Relaxed structures: Amm2 BaTiO3(010) on P42/mnm SnO2(110)

3 cells of BaTiO3(010) on 3 of SnO2(110), with [10-1] along [1-10]; the film is strained by −1.4% and −3.2% in the plane and +1.2% along its normal. The learned potential PET-MAD placed the film on the substrate, for up to three pairs of terminations. DFT then relaxed up to 6 Å on each side of the interface, with the rest of the substrate held and the rest of the film rigid, and the same atoms of each slab alone.

The interface (21 Ba, 135 O, 36 Sn and 21 Ti atoms), relaxed in r2SCAN+rVV10:
213
Lattice="0 6.7203 0 -9.6145 0 0 0 0 53.76" pbc="T T F"
O -6.411 0 6.886
O -3.206 0 6.886
O -0.001 0 6.886
O -8.012 2.111 8.059
O -4.807 2.111 8.059
O -1.602 2.111 8.059
O -8.013 4.6 8.057
O -4.808 4.6 8.057
O -1.603 4.6 8.057
Sn -8.012 6.716 8.052
Sn -4.808 6.716 8.052
Sn -1.603 6.716 8.052
Sn -6.411 3.356 8.322
Sn -3.206 3.356 8.322
Sn -0.001 3.356 8.322
O -9.613 6.716 9.499
O -6.408 6.716 9.499
O -3.203 6.716 9.499
O -6.41 3.359 10.315
O -3.205 3.359 10.315
O -0.001 3.359 10.315
Sn -6.41 6.718 11.546
Sn -3.205 6.718 11.546
Sn 0 6.718 11.546
O -8.012 1.313 11.592
O -4.807 1.313 11.592
O -1.602 1.313 11.592
Sn -8.012 3.358 11.635
Sn -4.808 3.358 11.635
Sn -1.603 3.358 11.635
O -8.012 5.403 11.594
O -4.807 5.403 11.594
O -1.603 5.403 11.594
O -6.41 3.36 12.892
O -3.205 3.36 12.892
O 0 3.36 12.892
O -6.41 0 13.639
O -3.205 0 13.639
O 0 0 13.639
Sn -8.012 0 14.946
Sn -4.807 0 14.946
Sn -1.602 0 14.946
O -8.012 2.054 14.946
O -4.807 2.054 14.946
O -1.602 2.054 14.946
Sn -6.41 3.36 14.946
Sn -3.205 3.36 14.946
Sn 0 3.36 14.946
O -8.012 4.666 14.946
O -4.807 4.666 14.946
O -1.602 4.666 14.946
O -6.41 0 16.252
O -3.205 0 16.252
O 0 0 16.252
O -6.41 3.36 17
O -3.205 3.36 17
O 0 3.36 17
Sn -6.41 0 18.306
Sn -3.205 0 18.306
Sn 0 0 18.306
O -8.012 1.306 18.306
O -4.807 1.306 18.306
O -1.602 1.306 18.306
Sn -8.012 3.36 18.306
Sn -4.807 3.36 18.306
Sn -1.602 3.36 18.306
O -8.012 5.414 18.306
O -4.807 5.414 18.306
O -1.602 5.414 18.306
O -6.41 3.36 19.612
O -3.205 3.36 19.612
O 0 3.36 19.612
O -6.41 0 20.36
O -3.205 0 20.36
O 0 0 20.36
Sn -8.034 0.006 21.628
Sn -4.788 0.005 21.632
O -8.018 2.059 21.647
O -4.81 2.06 21.646
Sn -1.603 0.002 21.699
O -1.59 2.055 21.669
Sn -9.607 3.37 21.68
Sn -6.414 3.355 21.687
Sn -3.204 3.359 21.654
O -8.001 4.672 21.668
O -4.815 4.67 21.691
O -1.603 4.671 21.659
O -6.411 0.062 22.866
O -3.214 0.043 23.006
O -9.611 6.702 22.996
O -3.197 3.324 23.678
O -9.576 3.383 23.734
O -6.424 3.287 23.773
Sn -6.435 0.121 24.824
O -8.07 1.317 24.949
O -7.891 5.43 24.938
Sn -1.58 3.321 25.002
Sn -4.785 3.399 25.024
O -1.642 5.39 25.015
O -4.902 5.469 24.956
O -4.852 1.328 25.068
Sn -9.604 6.598 25.079
Sn -3.231 6.707 25.097
Sn -7.992 3.382 25.159
O -1.558 1.235 25.251
O -3.179 3.298 26.237
O -0.036 3.421 26.366
O -6.271 3.578 26.478
O -9.221 6.203 27.057
O -3.604 6.503 27.07
O -7.159 1.3 27.383
Ti -6.426 2.57 28.297
Ba -6.239 5.948 28.291
Ba -9.58 1.725 28.41
O -4.734 1.823 28.507
O -7.97 3.942 28.528
Ba -3.147 4.022 28.582
Ti -9.445 5.173 28.559
Ti -3.165 0.536 28.692
O -1.58 6.218 28.717
O -8.673 6.217 29.837
O -2.336 1.803 29.853
O -0.76 3.959 29.863
O -4.02 6.253 29.929
O -7.134 1.736 29.995
O -5.481 4.038 29.989
Ti -7.882 0.703 31.347
O -9.553 1.712 31.329
Ba -7.932 3.993 31.318
Ba -4.744 1.758 31.362
Ti -1.499 2.922 31.356
O -3.116 3.99 31.387
Ti -4.791 5.077 31.386
O -6.355 6.212 31.401
Ba -1.522 6.241 31.411
O -0.722 3.955 32.741
O -7.16 1.731 32.779
O -2.335 1.738 32.789
O -5.544 3.969 32.812
O -8.766 6.195 32.804
O -3.934 6.221 32.794
Ti -3.116 0.714 34.221
O -4.742 1.708 34.217
Ba -9.54 1.771 34.219
Ti -6.321 2.954 34.221
O -7.947 3.948 34.217
Ba -3.131 4.011 34.219
Ti -9.525 5.194 34.221
O -1.537 6.188 34.217
Ba -6.336 6.251 34.219
O -2.349 1.704 35.621
O -5.554 3.944 35.621
O -8.759 6.184 35.621
O -7.154 1.704 35.682
O -0.745 3.944 35.682
O -3.95 6.184 35.682
Ti -7.923 0.714 37.089
O -9.549 1.708 37.086
Ba -4.733 1.771 37.087
Ti -1.513 2.954 37.089
O -3.139 3.948 37.086
Ba -7.938 4.011 37.087
Ti -4.718 5.194 37.089
O -6.344 6.188 37.086
Ba -1.528 6.251 37.087
O -7.157 1.704 38.489
O -0.747 3.944 38.489
O -3.952 6.184 38.489
O -2.347 1.704 38.55
O -5.552 3.944 38.55
O -8.757 6.184 38.55
Ti -3.116 0.714 39.957
O -4.742 1.708 39.954
Ba -9.54 1.771 39.955
Ti -6.321 2.954 39.957
O -7.947 3.948 39.954
Ba -3.131 4.011 39.955
Ti -9.525 5.194 39.957
O -1.537 6.188 39.954
Ba -6.336 6.251 39.955
O -7.154 1.704 41.419
O -2.349 1.704 41.357
O -5.554 3.944 41.357
O -0.745 3.944 41.419
O -8.759 6.184 41.357
O -3.95 6.184 41.419
Ti -8.002 0.595 42.827
O -9.548 1.706 42.819
Ba -4.762 1.726 42.789
Ti -1.593 2.835 42.827
O -3.138 3.946 42.819
Ba -7.967 3.966 42.789
Ti -4.798 5.075 42.827
O -6.343 6.186 42.819
Ba -1.557 6.206 42.789
O -7.131 1.743 44.198
O -0.722 3.983 44.198
O -3.926 6.223 44.198
O -2.277 1.795 44.283
O -5.482 4.035 44.283
O -8.687 6.275 44.283
Ti -3.272 0.448 45.598
Ti -6.477 2.688 45.598
Ti -0.067 4.928 45.598
O -4.66 1.835 45.71
O -7.865 4.075 45.71
O -1.456 6.315 45.71
Ba -9.552 1.716 45.831
Ba -3.142 3.956 45.831
Ba -6.347 6.196 45.831
O -7.15 1.705 46.878
O -0.74 3.945 46.878
O -3.945 6.185 46.878

The strained slab of Amm2 BaTiO3(010) alone (21 Ba, 63 O and 21 Ti atoms), relaxed in r2SCAN+rVV10:
105
Lattice="0 6.7203 0 -9.6145 0 0 0 0 33.6" pbc="T T F"
O -7.138 1.748 7.023
O -0.729 3.989 7.023
O -3.933 6.229 7.023
Ba -9.532 1.766 8.074
Ba -3.122 4.006 8.074
Ba -6.327 6.246 8.074
O -4.644 1.886 8.187
O -7.849 4.127 8.187
O -1.439 6.367 8.187
Ti -3.247 0.496 8.288
Ti -6.452 2.736 8.288
Ti -0.042 4.976 8.288
O -2.255 1.855 9.601
O -5.46 4.095 9.601
O -8.665 6.335 9.601
O -7.105 1.802 9.703
O -0.695 4.042 9.703
O -3.9 6.282 9.703
Ti -7.989 0.637 11.069
O -9.522 1.766 11.068
Ba -4.743 1.772 11.088
Ti -1.58 2.877 11.069
Ba -7.948 4.012 11.088
O -3.113 4.006 11.068
Ti -4.785 5.117 11.069
O -6.317 6.247 11.068
Ba -1.538 6.252 11.088
O -7.135 1.756 12.503
O -2.333 1.755 12.496
O -5.538 3.995 12.496
O -0.726 3.996 12.503
O -8.743 6.235 12.496
O -3.931 6.236 12.503
Ti -3.125 0.721 13.928
O -4.751 1.714 13.924
Ba -9.55 1.777 13.926
Ti -6.33 2.961 13.928
O -7.956 3.954 13.924
Ba -3.14 4.018 13.926
Ti -9.535 5.201 13.928
O -1.547 6.194 13.924
Ba -6.345 6.258 13.926
O -2.359 1.711 15.328
O -5.564 3.951 15.328
O -8.768 6.191 15.328
O -7.164 1.711 15.389
O -0.754 3.951 15.389
O -3.959 6.191 15.389
Ti -7.933 0.721 16.796
O -9.559 1.714 16.793
Ba -4.743 1.777 16.794
Ti -1.523 2.961 16.796
Ba -7.947 4.018 16.794
O -3.149 3.954 16.793
Ti -4.728 5.201 16.796
O -6.354 6.194 16.793
Ba -1.538 6.258 16.794
O -7.166 1.711 18.196
O -0.756 3.951 18.196
O -3.961 6.191 18.196
O -2.357 1.711 18.257
O -5.562 3.951 18.257
O -8.766 6.191 18.257
Ti -3.125 0.721 19.664
O -4.751 1.714 19.661
Ba -9.55 1.777 19.663
Ti -6.33 2.961 19.664
O -7.956 3.954 19.661
Ba -3.14 4.018 19.663
Ti -9.535 5.201 19.664
O -1.547 6.194 19.661
Ba -6.345 6.258 19.663
O -7.164 1.711 21.126
O -2.359 1.711 21.064
O -5.564 3.951 21.064
O -0.754 3.951 21.126
O -8.768 6.191 21.064
O -3.959 6.191 21.126
Ti -8.012 0.602 22.534
O -9.557 1.712 22.526
Ba -4.771 1.732 22.496
Ti -1.602 2.842 22.534
Ba -7.976 3.972 22.496
O -3.148 3.952 22.526
Ti -4.807 5.082 22.534
O -6.352 6.192 22.526
Ba -1.567 6.213 22.496
O -7.141 1.75 23.905
O -0.731 3.99 23.905
O -3.936 6.23 23.905
O -2.286 1.801 23.991
O -5.491 4.042 23.991
O -8.696 6.282 23.991
Ti -3.281 0.455 25.305
Ti -6.486 2.695 25.305
Ti -0.077 4.935 25.305
O -4.67 1.841 25.417
O -7.875 4.081 25.417
O -1.465 6.322 25.417
Ba -9.561 1.723 25.538
Ba -3.152 3.963 25.538
Ba -6.356 6.203 25.538
O -7.159 1.712 26.585
O -0.749 3.952 26.585
O -3.954 6.192 26.585
